Relaxed structures from a DFT study of these cases:
- a 2-atom In cluster on bare MgO(100)
- a single In adatom on bare MgO(100)
- a 3-atom In cluster on bare MgO(100)
- a 4-atom In cluster on bare MgO(100)
- a 5-atom In cluster on bare MgO(100)
- a 6-atom In cluster on bare MgO(100)

They can include metastable forms and reference structures, such as a clean host or a free molecule. Learned potentials proposed many of the starting structures, and made any amorphous part.

A slab (In3Mg48O48, net moment 1 μB), relaxed in r2SCAN+rVV10 with the first 32 atoms held:
99
Lattice="11.8655 0 0 0 11.8655 0 0 0 22.7" pbc="T T F"
O 1.465 1.476 2
O 4.431 1.476 2
O 7.398 1.476 2
O 10.364 1.476 2
Mg 2.948 2.96 2.04
Mg 5.915 2.96 2.04
Mg 8.881 2.96 2.04
Mg 11.847 2.96 2.04
O 1.465 4.443 2
O 4.431 4.443 2
O 7.398 4.443 2
O 10.364 4.443 2
Mg 2.948 5.926 2.04
Mg 5.915 5.926 2.04
Mg 8.881 5.926 2.04
Mg 11.847 5.926 2.04
O 1.465 7.409 2
O 4.431 7.409 2
O 7.398 7.409 2
O 10.364 7.409 2
Mg 2.948 8.892 2.04
Mg 5.915 8.892 2.04
Mg 8.881 8.892 2.04
Mg 11.847 8.892 2.04
O 1.465 10.376 2
O 4.431 10.376 2
O 7.398 10.376 2
O 10.364 10.376 2
Mg 2.948 11.859 2.04
Mg 5.915 11.859 2.04
Mg 8.881 11.859 2.04
Mg 11.847 11.859 2.04
Mg 1.46 1.473 4.118
Mg 4.431 1.475 4.121
Mg 7.402 1.473 4.119
Mg 10.364 1.475 4.119
O 2.955 2.967 4.13
O 5.908 2.967 4.129
O 8.882 2.957 4.115
O 11.846 2.957 4.115
Mg 1.459 4.44 4.122
Mg 4.431 4.443 4.118
Mg 7.404 4.439 4.121
Mg 10.364 4.442 4.119
O 2.961 5.926 4.143
O 5.902 5.926 4.144
O 8.881 5.926 4.116
O 11.847 5.926 4.116
Mg 1.459 7.412 4.122
Mg 4.431 7.409 4.117
Mg 7.404 7.413 4.121
Mg 10.364 7.41 4.119
O 2.955 8.885 4.13
O 5.908 8.884 4.129
O 8.882 8.895 4.115
O 11.846 8.895 4.115
Mg 1.46 10.379 4.118
Mg 4.431 10.377 4.121
Mg 7.402 10.379 4.119
Mg 10.364 10.377 4.119
O 2.946 11.859 4.116
O 5.916 11.859 4.117
O 8.882 11.859 4.116
O 11.845 11.859 4.116
O 1.457 1.468 6.23
O 4.431 1.476 6.223
O 7.405 1.468 6.23
O 10.364 1.476 6.235
Mg 2.912 2.919 6.216
Mg 5.95 2.921 6.215
Mg 8.889 2.958 6.205
Mg 11.839 2.958 6.205
O 1.454 4.433 6.215
O 7.409 4.433 6.215
O 10.364 4.443 6.233
Mg 2.866 5.926 6.236
Mg 5.996 5.926 6.229
Mg 8.894 5.926 6.208
Mg 11.834 5.926 6.208
O 1.454 7.419 6.215
O 7.409 7.419 6.215
O 10.364 7.409 6.233
Mg 2.912 8.933 6.216
Mg 5.95 8.93 6.215
Mg 8.889 8.894 6.205
Mg 11.839 8.894 6.205
O 1.457 10.384 6.23
O 4.431 10.376 6.223
O 7.405 10.383 6.23
O 10.364 10.376 6.235
Mg 2.947 11.859 6.205
Mg 5.914 11.859 6.206
Mg 8.885 11.859 6.204
Mg 11.844 11.859 6.203
O 4.433 4.447 6.318
O 4.433 7.404 6.317
In 4.428 4.431 8.688
In 4.423 7.424 8.688
In 4.438 5.926 11.112

A slab (In3Mg48O48, net moment 1 μB), relaxed in PBEsol with the first 32 atoms held:
99
Lattice="11.8655 0 0 0 11.8655 0 0 0 22.7" pbc="T T F"
O 1.465 1.476 2
O 4.431 1.476 2
O 7.398 1.476 2
O 10.364 1.476 2
Mg 2.948 2.96 2.04
Mg 5.915 2.96 2.04
Mg 8.881 2.96 2.04
Mg 11.847 2.96 2.04
O 1.465 4.443 2
O 4.431 4.443 2
O 7.398 4.443 2
O 10.364 4.443 2
Mg 2.948 5.926 2.04
Mg 5.915 5.926 2.04
Mg 8.881 5.926 2.04
Mg 11.847 5.926 2.04
O 1.465 7.409 2
O 4.431 7.409 2
O 7.398 7.409 2
O 10.364 7.409 2
Mg 2.948 8.892 2.04
Mg 5.915 8.892 2.04
Mg 8.881 8.892 2.04
Mg 11.847 8.892 2.04
O 1.465 10.376 2
O 4.431 10.376 2
O 7.398 10.376 2
O 10.364 10.376 2
Mg 2.948 11.859 2.04
Mg 5.915 11.859 2.04
Mg 8.881 11.859 2.04
Mg 11.847 11.859 2.04
Mg 1.468 1.479 4.133
Mg 4.43 1.477 4.134
Mg 7.393 1.478 4.136
Mg 10.369 1.481 4.133
O 2.949 2.961 4.129
O 5.912 2.959 4.129
O 8.879 2.96 4.127
O 11.851 2.962 4.127
Mg 1.466 4.442 4.134
Mg 4.429 4.44 4.133
Mg 7.394 4.438 4.131
Mg 10.367 4.442 4.135
O 2.947 5.924 4.129
O 5.913 5.925 4.129
O 8.884 5.933 4.14
O 11.842 5.933 4.144
Mg 1.467 7.405 4.136
Mg 4.427 7.405 4.13
Mg 7.394 7.405 4.137
Mg 10.367 7.407 4.131
O 2.948 8.89 4.127
O 5.922 8.896 4.139
O 11.837 8.891 4.148
Mg 1.469 10.381 4.133
Mg 4.43 10.378 4.135
Mg 7.396 10.378 4.131
Mg 10.367 10.378 4.133
O 8.88 11.849 4.148
O 2.95 11.862 4.127
O 5.922 11.853 4.144
O 11.844 11.855 4.139
O 8.884 8.895 4.16
Mg 8.887 0.059 6.243
O 10.371 1.49 6.242
Mg 2.949 2.96 6.229
Mg 5.91 2.96 6.23
Mg 8.882 2.964 6.23
Mg 11.85 2.962 6.23
O 10.361 4.441 6.247
Mg 2.949 5.922 6.23
Mg 5.904 5.916 6.228
Mg 8.856 5.883 6.233
Mg 0.047 8.898 6.243
Mg 2.952 8.893 6.23
Mg 5.872 8.867 6.232
O 1.478 10.383 6.242
O 4.429 10.373 6.246
Mg 2.951 11.861 6.23
Mg 0.014 0.026 6.255
Mg 5.885 0.014 6.261
O 1.473 1.485 6.258
O 4.426 1.481 6.262
O 7.393 1.483 6.257
O 1.47 4.438 6.262
O 4.43 4.442 6.265
O 7.389 4.434 6.259
Mg 0.002 5.896 6.261
O 1.471 7.404 6.257
O 4.423 7.401 6.259
O 7.385 7.396 6.254
O 10.369 7.41 6.322
Mg 8.855 8.866 6.263
O 7.398 10.38 6.322
O 10.368 10.38 6.287
In 10.365 10.375 8.729
In 10.228 7.424 8.797
In 7.414 10.242 8.797

A slab (In3Mg48O48, net moment 1 μB), relaxed in rev-vdW-DF2 with the first 32 atoms held:
99
Lattice="11.8655 0 0 0 11.8655 0 0 0 22.7" pbc="T T F"
O 1.465 1.476 2
O 4.431 1.476 2
O 7.398 1.476 2
O 10.364 1.476 2
Mg 2.948 2.96 2.04
Mg 5.915 2.96 2.04
Mg 8.881 2.96 2.04
Mg 11.847 2.96 2.04
O 1.465 4.443 2
O 4.431 4.443 2
O 7.398 4.443 2
O 10.364 4.443 2
Mg 2.948 5.926 2.04
Mg 5.915 5.926 2.04
Mg 8.881 5.926 2.04
Mg 11.847 5.926 2.04
O 1.465 7.409 2
O 4.431 7.409 2
O 7.398 7.409 2
O 10.364 7.409 2
Mg 2.948 8.892 2.04
Mg 5.915 8.892 2.04
Mg 8.881 8.892 2.04
Mg 11.847 8.892 2.04
O 1.465 10.376 2
O 4.431 10.376 2
O 7.398 10.376 2
O 10.364 10.376 2
Mg 2.948 11.859 2.04
Mg 5.915 11.859 2.04
Mg 8.881 11.859 2.04
Mg 11.847 11.859 2.04
Mg 1.468 1.479 4.149
Mg 10.369 1.481 4.149
O 2.949 2.961 4.146
O 5.912 2.959 4.146
O 8.878 2.96 4.144
O 11.85 2.962 4.143
Mg 4.429 4.441 4.15
Mg 7.394 4.438 4.146
O 2.947 5.924 4.147
O 5.914 5.925 4.147
Mg 4.427 7.405 4.146
Mg 10.366 7.407 4.148
O 2.948 8.89 4.144
Mg 1.469 10.38 4.149
Mg 7.396 10.378 4.148
Mg 10.367 10.378 4.15
O 2.95 11.862 4.144
Mg 4.43 1.477 4.15
Mg 7.394 1.479 4.152
Mg 1.466 4.442 4.151
Mg 10.367 4.441 4.151
O 8.884 5.933 4.156
O 11.842 5.933 4.159
Mg 1.467 7.405 4.152
Mg 7.395 7.406 4.154
O 5.922 8.896 4.156
O 8.884 8.896 4.178
O 11.837 8.891 4.164
Mg 4.429 10.378 4.151
O 8.879 11.849 4.164
O 5.922 11.853 4.159
O 11.844 11.855 4.154
Mg 0.012 0.023 6.287
Mg 5.888 0.012 6.292
Mg 8.886 0.051 6.271
O 1.472 1.484 6.287
O 4.427 1.48 6.291
O 7.394 1.481 6.285
O 10.37 1.487 6.271
Mg 2.948 2.96 6.266
Mg 5.911 2.96 6.267
Mg 8.882 2.963 6.267
Mg 11.849 2.962 6.267
O 1.469 4.439 6.292
O 4.431 4.442 6.295
O 7.391 4.436 6.289
O 10.361 4.442 6.275
Mg 0 5.899 6.292
Mg 2.949 5.923 6.267
Mg 5.906 5.917 6.265
Mg 8.858 5.888 6.261
O 1.469 7.405 6.285
O 4.425 7.402 6.289
O 7.388 7.4 6.286
Mg 0.039 8.897 6.271
Mg 2.951 8.894 6.267
Mg 5.876 8.869 6.261
Mg 8.86 8.872 6.302
O 1.476 10.381 6.271
O 4.43 10.372 6.275
O 10.368 10.38 6.324
Mg 2.95 11.86 6.267
O 10.368 7.409 6.362
O 7.397 10.379 6.362
In 10.217 7.398 8.92
In 7.385 10.229 8.92
In 10.402 10.415 8.85

A slab (In3Mg48O48, net moment 1 μB), relaxed in PBEsol with the first 32 atoms held:
99
Lattice="11.8655 0 0 0 11.8655 0 0 0 22.7" pbc="T T F"
O 1.465 1.476 2
O 4.431 1.476 2
O 7.398 1.476 2
O 10.364 1.476 2
Mg 2.948 2.96 2.04
Mg 5.915 2.96 2.04
Mg 8.881 2.96 2.04
Mg 11.847 2.96 2.04
O 1.465 4.443 2
O 4.431 4.443 2
O 7.398 4.443 2
O 10.364 4.443 2
Mg 2.948 5.926 2.04
Mg 5.915 5.926 2.04
Mg 8.881 5.926 2.04
Mg 11.847 5.926 2.04
O 1.465 7.409 2
O 4.431 7.409 2
O 7.398 7.409 2
O 10.364 7.409 2
Mg 2.948 8.892 2.04
Mg 5.915 8.892 2.04
Mg 8.881 8.892 2.04
Mg 11.847 8.892 2.04
O 1.465 10.376 2
O 4.431 10.376 2
O 7.398 10.376 2
O 10.364 10.376 2
Mg 2.948 11.859 2.04
Mg 5.915 11.859 2.04
Mg 8.881 11.859 2.04
Mg 11.847 11.859 2.04
Mg 1.461 1.474 4.132
Mg 4.431 1.476 4.136
Mg 7.402 1.474 4.133
Mg 10.364 1.476 4.132
O 2.955 2.967 4.144
O 5.908 2.967 4.144
O 8.882 2.957 4.129
O 11.847 2.957 4.128
Mg 1.46 4.44 4.136
Mg 4.431 4.444 4.13
Mg 7.403 4.44 4.136
Mg 10.364 4.442 4.133
O 8.881 5.926 4.129
O 11.847 5.926 4.129
Mg 1.46 7.412 4.136
Mg 4.431 7.408 4.13
Mg 7.403 7.412 4.136
Mg 10.364 7.41 4.133
O 2.955 8.885 4.144
O 5.908 8.885 4.144
O 8.882 8.895 4.129
O 11.847 8.895 4.128
Mg 1.461 10.378 4.132
Mg 4.431 10.376 4.136
Mg 7.402 10.378 4.133
Mg 10.364 10.376 4.132
O 2.946 11.859 4.13
O 5.916 11.859 4.13
O 8.883 11.859 4.129
O 11.846 11.859 4.129
O 2.96 5.926 4.158
O 5.902 5.926 4.157
Mg 2.913 2.922 6.244
Mg 5.949 2.922 6.245
Mg 8.889 2.958 6.229
Mg 11.839 2.958 6.229
O 1.452 4.432 6.246
O 7.411 4.433 6.246
Mg 8.894 5.926 6.233
Mg 11.834 5.926 6.233
O 1.452 7.42 6.245
O 7.411 7.419 6.246
Mg 2.913 8.93 6.244
Mg 5.949 8.93 6.245
Mg 8.889 8.894 6.229
Mg 11.839 8.895 6.229
Mg 2.947 11.859 6.23
Mg 5.916 11.859 6.23
Mg 8.885 11.859 6.227
Mg 11.843 11.859 6.227
O 1.457 1.468 6.26
O 4.431 1.476 6.254
O 7.406 1.468 6.26
O 10.364 1.476 6.264
O 4.432 4.449 6.343
O 10.364 4.442 6.262
Mg 2.868 5.926 6.266
Mg 5.994 5.926 6.263
O 4.432 7.403 6.343
O 10.364 7.41 6.262
O 1.457 10.384 6.26
O 4.431 10.377 6.254
O 7.406 10.384 6.26
O 10.364 10.376 6.264
In 4.429 4.43 8.718
In 4.428 7.423 8.718
In 4.271 5.926 11.125

A slab (In3Mg48O48, net moment 1 μB), relaxed in rev-vdW-DF2 with the first 32 atoms held:
99
Lattice="11.8655 0 0 0 11.8655 0 0 0 22.7" pbc="T T F"
O 1.465 1.476 2
O 4.431 1.476 2
O 7.398 1.476 2
O 10.364 1.476 2
Mg 2.948 2.96 2.04
Mg 5.915 2.96 2.04
Mg 8.881 2.96 2.04
Mg 11.847 2.96 2.04
O 1.465 4.443 2
O 4.431 4.443 2
O 7.398 4.443 2
O 10.364 4.443 2
Mg 2.948 5.926 2.04
Mg 5.915 5.926 2.04
Mg 8.881 5.926 2.04
Mg 11.847 5.926 2.04
O 1.465 7.409 2
O 4.431 7.409 2
O 7.398 7.409 2
O 10.364 7.409 2
Mg 2.948 8.892 2.04
Mg 5.915 8.892 2.04
Mg 8.881 8.892 2.04
Mg 11.847 8.892 2.04
O 1.465 10.376 2
O 4.431 10.376 2
O 7.398 10.376 2
O 10.364 10.376 2
Mg 2.948 11.859 2.04
Mg 5.915 11.859 2.04
Mg 8.881 11.859 2.04
Mg 11.847 11.859 2.04
Mg 1.462 1.474 4.149
Mg 7.401 1.474 4.149
Mg 10.364 1.476 4.149
O 8.882 2.957 4.146
O 11.847 2.957 4.146
Mg 4.431 4.444 4.145
Mg 10.364 4.442 4.149
O 8.881 5.926 4.146
O 11.847 5.926 4.146
Mg 4.431 7.409 4.145
Mg 10.364 7.41 4.149
O 8.882 8.895 4.146
O 11.847 8.895 4.146
Mg 1.462 10.378 4.149
Mg 7.401 10.378 4.149
Mg 10.364 10.376 4.149
O 2.946 11.859 4.147
O 5.916 11.859 4.147
O 8.882 11.859 4.147
O 11.846 11.859 4.147
Mg 4.431 1.475 4.153
O 2.954 2.967 4.159
O 5.908 2.967 4.159
Mg 1.46 4.441 4.152
Mg 7.403 4.44 4.152
O 2.96 5.926 4.171
O 5.903 5.926 4.169
Mg 1.46 7.411 4.152
Mg 7.403 7.412 4.152
O 2.954 8.885 4.159
O 5.908 8.885 4.159
Mg 4.431 10.377 4.153
O 1.459 1.47 6.291
O 4.431 1.477 6.284
O 7.404 1.469 6.291
O 10.364 1.476 6.295
Mg 2.919 2.928 6.276
Mg 5.944 2.927 6.278
Mg 8.887 2.958 6.266
Mg 11.841 2.958 6.266
O 1.456 4.435 6.276
O 7.407 4.435 6.277
O 10.364 4.443 6.294
Mg 2.882 5.926 6.289
Mg 5.981 5.926 6.287
Mg 8.892 5.926 6.269
Mg 11.837 5.926 6.27
O 1.456 7.417 6.276
O 7.406 7.417 6.277
O 10.364 7.409 6.294
Mg 2.919 8.924 6.276
Mg 5.944 8.924 6.278
Mg 8.887 8.894 6.266
Mg 11.841 8.894 6.266
O 1.459 10.382 6.291
O 4.431 10.375 6.284
O 7.404 10.382 6.291
O 10.364 10.376 6.295
Mg 2.948 11.859 6.266
Mg 5.915 11.859 6.266
Mg 8.884 11.859 6.264
Mg 11.844 11.859 6.265
O 4.432 4.452 6.379
O 4.432 7.401 6.378
In 4.434 4.393 8.845
In 4.428 7.458 8.846
In 4.274 5.925 11.306

A slab (In4Mg48O48), relaxed in r2SCAN+rVV10 with the first 32 atoms held:
100
Lattice="11.8655 0 0 0 11.8655 0 0 0 22.7" pbc="T T F"
O 1.465 1.476 2
O 4.431 1.476 2
O 7.398 1.476 2
O 10.364 1.476 2
Mg 2.948 2.96 2.04
Mg 5.915 2.96 2.04
Mg 8.881 2.96 2.04
Mg 11.847 2.96 2.04
O 1.465 4.443 2
O 4.431 4.443 2
O 7.398 4.443 2
O 10.364 4.443 2
Mg 2.948 5.926 2.04
Mg 5.915 5.926 2.04
Mg 8.881 5.926 2.04
Mg 11.847 5.926 2.04
O 1.465 7.409 2
O 4.431 7.409 2
O 7.398 7.409 2
O 10.364 7.409 2
Mg 2.948 8.892 2.04
Mg 5.915 8.892 2.04
Mg 8.881 8.892 2.04
Mg 11.847 8.892 2.04
O 1.465 10.376 2
O 4.431 10.376 2
O 7.398 10.376 2
O 10.364 10.376 2
Mg 2.948 11.859 2.04
Mg 5.915 11.859 2.04
Mg 8.881 11.859 2.04
Mg 11.847 11.859 2.04
O 2.948 0.004 4.135
Mg 1.459 1.471 4.119
Mg 4.437 1.471 4.118
Mg 7.402 1.473 4.12
Mg 10.36 1.473 4.12
O 2.948 2.96 4.146
O 5.904 2.96 4.134
O 8.881 2.96 4.112
O 11.858 2.96 4.134
Mg 1.459 4.449 4.119
Mg 4.437 4.449 4.119
Mg 7.402 4.446 4.12
Mg 10.36 4.446 4.12
O 2.948 5.915 4.134
O 5.911 5.922 4.124
O 8.881 5.93 4.112
O 11.851 5.922 4.124
Mg 1.462 7.413 4.12
Mg 4.434 7.413 4.12
Mg 7.401 7.412 4.117
Mg 10.361 7.412 4.118
O 2.948 8.892 4.112
O 5.918 8.892 4.112
O 8.881 8.892 4.113
O 11.844 8.892 4.112
Mg 1.462 10.371 4.12
Mg 4.434 10.371 4.119
Mg 7.401 10.372 4.117
Mg 10.361 10.372 4.117
O 5.911 11.863 4.124
O 8.881 11.855 4.112
O 11.851 11.863 4.124
O 7.407 1.469 6.214
O 10.356 1.469 6.215
Mg 2.948 2.96 6.202
Mg 5.982 2.959 6.232
Mg 8.881 2.96 6.208
Mg 11.78 2.96 6.232
O 7.406 4.45 6.215
O 10.355 4.45 6.215
Mg 8.881 5.929 6.205
Mg 2.948 5.993 6.232
Mg 5.946 5.957 6.216
Mg 11.816 5.957 6.216
O 1.458 7.418 6.214
O 4.439 7.418 6.215
O 7.404 7.415 6.228
O 10.358 7.415 6.228
Mg 2.948 8.892 6.208
Mg 5.918 8.892 6.205
Mg 8.881 8.892 6.203
Mg 11.844 8.893 6.205
O 1.458 10.367 6.215
O 4.439 10.367 6.214
O 7.404 10.369 6.228
O 10.358 10.369 6.228
Mg 2.948 11.792 6.232
Mg 5.946 11.827 6.215
Mg 11.816 11.828 6.216
Mg 8.881 11.856 6.205
O 1.462 1.474 6.271
O 4.434 1.474 6.27
O 1.462 4.445 6.27
O 4.434 4.446 6.271
In 1.473 1.484 8.751
In 4.44 1.468 8.752
In 4.424 4.435 8.751
In 1.457 4.451 8.752

A slab (In4Mg48O48), relaxed in r2SCAN+rVV10 with the first 32 atoms held:
100
Lattice="11.8655 0 0 0 11.8655 0 0 0 22.7" pbc="T T F"
O 1.465 1.476 2
O 4.431 1.476 2
O 7.398 1.476 2
O 10.364 1.476 2
Mg 2.948 2.96 2.04
Mg 5.915 2.96 2.04
Mg 8.881 2.96 2.04
Mg 11.847 2.96 2.04
O 1.465 4.443 2
O 4.431 4.443 2
O 7.398 4.443 2
O 10.364 4.443 2
Mg 2.948 5.926 2.04
Mg 5.915 5.926 2.04
Mg 8.881 5.926 2.04
Mg 11.847 5.926 2.04
O 1.465 7.409 2
O 4.431 7.409 2
O 7.398 7.409 2
O 10.364 7.409 2
Mg 2.948 8.892 2.04
Mg 5.915 8.892 2.04
Mg 8.881 8.892 2.04
Mg 11.847 8.892 2.04
O 1.465 10.376 2
O 4.431 10.376 2
O 7.398 10.376 2
O 10.364 10.376 2
Mg 2.948 11.859 2.04
Mg 5.915 11.859 2.04
Mg 8.881 11.859 2.04
Mg 11.847 11.859 2.04
O 5.916 0.004 4.135
Mg 1.464 1.475 4.119
Mg 4.427 1.473 4.119
Mg 7.4 1.475 4.112
Mg 10.371 1.474 4.117
O 2.957 2.957 4.128
O 5.92 2.955 4.145
O 8.87 2.958 4.136
O 11.844 2.964 4.113
Mg 1.461 4.446 4.119
Mg 4.425 4.449 4.124
Mg 7.402 4.447 4.12
Mg 10.367 4.449 4.122
O 2.947 5.927 4.117
O 5.918 5.917 4.128
O 8.877 5.918 4.129
O 11.846 5.928 4.117
Mg 1.463 7.411 4.12
Mg 4.428 7.413 4.119
Mg 7.399 7.41 4.12
Mg 10.366 7.41 4.12
O 2.946 8.893 4.117
O 5.911 8.895 4.114
O 8.885 8.893 4.111
O 11.849 8.89 4.114
Mg 1.464 10.374 4.12
Mg 4.425 10.373 4.122
Mg 7.401 10.369 4.117
Mg 10.371 10.369 4.114
O 2.956 11.863 4.129
O 8.875 11.864 4.123
O 11.847 11.854 4.111
O 1.455 1.478 6.2
O 10.37 1.467 6.213
Mg 2.902 2.979 6.223
Mg 5.874 3 6.216
Mg 8.95 2.966 6.219
Mg 11.853 2.958 6.206
O 10.369 4.449 6.23
O 1.457 4.45 6.229
O 4.422 4.453 6.229
Mg 2.94 5.934 6.206
Mg 11.849 5.93 6.207
Mg 5.895 5.971 6.224
Mg 8.899 5.963 6.234
O 1.464 7.41 6.235
O 4.424 7.417 6.23
O 7.397 7.419 6.201
O 10.37 7.416 6.23
Mg 2.944 8.891 6.207
Mg 5.917 8.886 6.207
Mg 8.882 8.888 6.203
Mg 11.849 8.891 6.204
O 1.458 10.37 6.23
O 4.426 10.371 6.231
O 7.407 10.37 6.213
O 10.372 10.367 6.225
Mg 2.91 11.841 6.235
Mg 5.909 11.79 6.217
Mg 8.925 11.815 6.2
Mg 11.852 11.858 6.203
O 4.449 1.472 6.29
O 7.402 1.471 6.283
O 7.401 4.426 6.292
In 7.351 1.524 8.592
In 4.228 1.51 8.809
In 7.367 4.638 8.812
In 6.386 2.446 10.944

A slab (In4Mg48O48), relaxed in r2SCAN+rVV10 with the first 32 atoms held:
100
Lattice="11.8655 0 0 0 11.8655 0 0 0 22.7" pbc="T T F"
O 1.465 1.476 2
O 4.431 1.476 2
O 7.398 1.476 2
O 10.364 1.476 2
Mg 2.948 2.96 2.04
Mg 5.915 2.96 2.04
Mg 8.881 2.96 2.04
Mg 11.847 2.96 2.04
O 1.465 4.443 2
O 4.431 4.443 2
O 7.398 4.443 2
O 10.364 4.443 2
Mg 2.948 5.926 2.04
Mg 5.915 5.926 2.04
Mg 8.881 5.926 2.04
Mg 11.847 5.926 2.04
O 1.465 7.409 2
O 4.431 7.409 2
O 7.398 7.409 2
O 10.364 7.409 2
Mg 2.948 8.892 2.04
Mg 5.915 8.892 2.04
Mg 8.881 8.892 2.04
Mg 11.847 8.892 2.04
O 1.465 10.376 2
O 4.431 10.376 2
O 7.398 10.376 2
O 10.364 10.376 2
Mg 2.948 11.859 2.04
Mg 5.915 11.859 2.04
Mg 8.881 11.859 2.04
Mg 11.847 11.859 2.04
Mg 1.465 1.484 4.116
Mg 4.433 1.482 4.118
Mg 7.397 1.482 4.115
Mg 10.361 1.48 4.12
O 2.949 2.961 4.112
O 5.916 2.961 4.112
O 8.882 2.96 4.114
O 11.844 2.96 4.113
Mg 1.465 4.443 4.117
Mg 4.432 4.443 4.116
Mg 7.398 4.443 4.118
Mg 10.363 4.443 4.117
O 2.949 5.925 4.112
O 5.916 5.925 4.112
O 8.882 5.926 4.114
O 11.844 5.926 4.114
Mg 1.464 7.401 4.116
Mg 4.434 7.404 4.118
Mg 7.397 7.403 4.116
Mg 10.361 7.406 4.121
O 2.95 8.901 4.132
O 5.906 8.896 4.122
O 8.888 8.895 4.121
O 11.848 8.902 4.132
Mg 1.469 10.375 4.118
Mg 4.43 10.376 4.111
Mg 7.396 10.376 4.117
Mg 10.363 10.376 4.115
O 11.848 11.849 4.133
O 2.95 11.85 4.132
O 5.906 11.855 4.122
O 8.887 11.856 4.122
Mg 5.947 0.022 6.21
Mg 8.848 0.012 6.209
Mg 11.849 0.045 6.216
Mg 2.946 0.061 6.222
O 1.463 1.494 6.204
O 4.438 1.484 6.215
O 7.399 1.489 6.22
O 10.358 1.478 6.232
Mg 2.949 2.971 6.202
Mg 5.914 2.967 6.2
Mg 8.88 2.966 6.202
Mg 11.847 2.97 6.202
O 1.464 4.443 6.228
O 4.432 4.443 6.228
O 7.398 4.443 6.231
O 10.364 4.443 6.231
Mg 2.95 5.914 6.202
Mg 5.914 5.919 6.2
Mg 8.88 5.92 6.201
Mg 11.848 5.916 6.202
O 1.462 7.391 6.204
O 4.438 7.402 6.215
O 7.399 7.396 6.22
O 10.357 7.408 6.232
Mg 2.945 8.824 6.222
Mg 11.848 8.841 6.217
Mg 5.947 8.863 6.21
Mg 8.848 8.873 6.208
O 7.392 10.375 6.187
O 1.481 10.375 6.256
O 4.425 10.376 6.298
O 10.367 10.375 6.282
In 1.386 10.378 8.687
In 4.436 10.375 8.675
In 10.266 10.383 8.765
In 2.995 10.38 11.071

A slab (In4Mg48O48), relaxed in PBEsol with the first 32 atoms held:
100
Lattice="11.8655 0 0 0 11.8655 0 0 0 22.7" pbc="T T F"
O 1.465 1.476 2
O 4.431 1.476 2
O 7.398 1.476 2
O 10.364 1.476 2
Mg 2.948 2.96 2.04
Mg 5.915 2.96 2.04
Mg 8.881 2.96 2.04
Mg 11.847 2.96 2.04
O 1.465 4.443 2
O 4.431 4.443 2
O 7.398 4.443 2
O 10.364 4.443 2
Mg 2.948 5.926 2.04
Mg 5.915 5.926 2.04
Mg 8.881 5.926 2.04
Mg 11.847 5.926 2.04
O 1.465 7.409 2
O 4.431 7.409 2
O 7.398 7.409 2
O 10.364 7.409 2
Mg 2.948 8.892 2.04
Mg 5.915 8.892 2.04
Mg 8.881 8.892 2.04
Mg 11.847 8.892 2.04
O 1.465 10.376 2
O 4.431 10.376 2
O 7.398 10.376 2
O 10.364 10.376 2
Mg 2.948 11.859 2.04
Mg 5.915 11.859 2.04
Mg 8.881 11.859 2.04
Mg 11.847 11.859 2.04
O 2.948 0.004 4.149
Mg 1.459 1.471 4.132
Mg 4.437 1.471 4.131
Mg 7.401 1.474 4.135
Mg 10.361 1.474 4.135
O 5.904 2.96 4.148
O 8.881 2.96 4.126
O 11.858 2.96 4.148
Mg 1.46 4.448 4.132
Mg 4.437 4.448 4.132
Mg 7.401 4.446 4.135
Mg 10.361 4.445 4.135
O 2.948 5.916 4.149
O 5.911 5.922 4.138
O 8.881 5.93 4.126
O 11.851 5.922 4.138
Mg 1.462 7.412 4.135
Mg 4.434 7.412 4.135
Mg 7.401 7.412 4.132
Mg 10.361 7.412 4.132
O 2.948 8.892 4.126
O 5.918 8.892 4.125
O 8.881 8.892 4.126
O 11.844 8.892 4.125
Mg 1.462 10.372 4.135
Mg 4.434 10.372 4.135
Mg 7.401 10.373 4.132
Mg 10.361 10.373 4.131
O 5.911 11.862 4.138
O 8.881 11.855 4.126
O 11.851 11.862 4.138
O 2.948 2.96 4.158
O 7.407 1.469 6.247
O 10.354 1.468 6.245
Mg 2.948 2.96 6.231
Mg 8.881 2.96 6.233
O 7.408 4.451 6.245
O 10.354 4.451 6.247
Mg 8.881 5.93 6.229
Mg 5.945 5.957 6.244
Mg 11.817 5.956 6.245
O 1.457 7.419 6.247
O 4.439 7.42 6.245
Mg 2.948 8.892 6.233
Mg 5.918 8.893 6.229
Mg 8.881 8.892 6.227
Mg 11.844 8.892 6.229
O 1.457 10.365 6.245
O 4.439 10.366 6.247
Mg 5.944 11.829 6.244
Mg 11.817 11.828 6.244
Mg 8.881 11.855 6.229
O 1.462 1.473 6.292
O 4.435 1.473 6.293
Mg 5.98 2.96 6.264
Mg 11.782 2.959 6.264
O 1.462 4.446 6.293
O 4.435 4.446 6.292
Mg 2.949 5.991 6.264
O 7.404 7.416 6.258
O 10.358 7.416 6.258
O 7.404 10.369 6.258
O 10.357 10.369 6.258
Mg 2.948 11.794 6.264
In 1.455 1.468 8.779
In 4.417 1.49 8.778
In 1.478 4.429 8.778
In 4.44 4.452 8.779
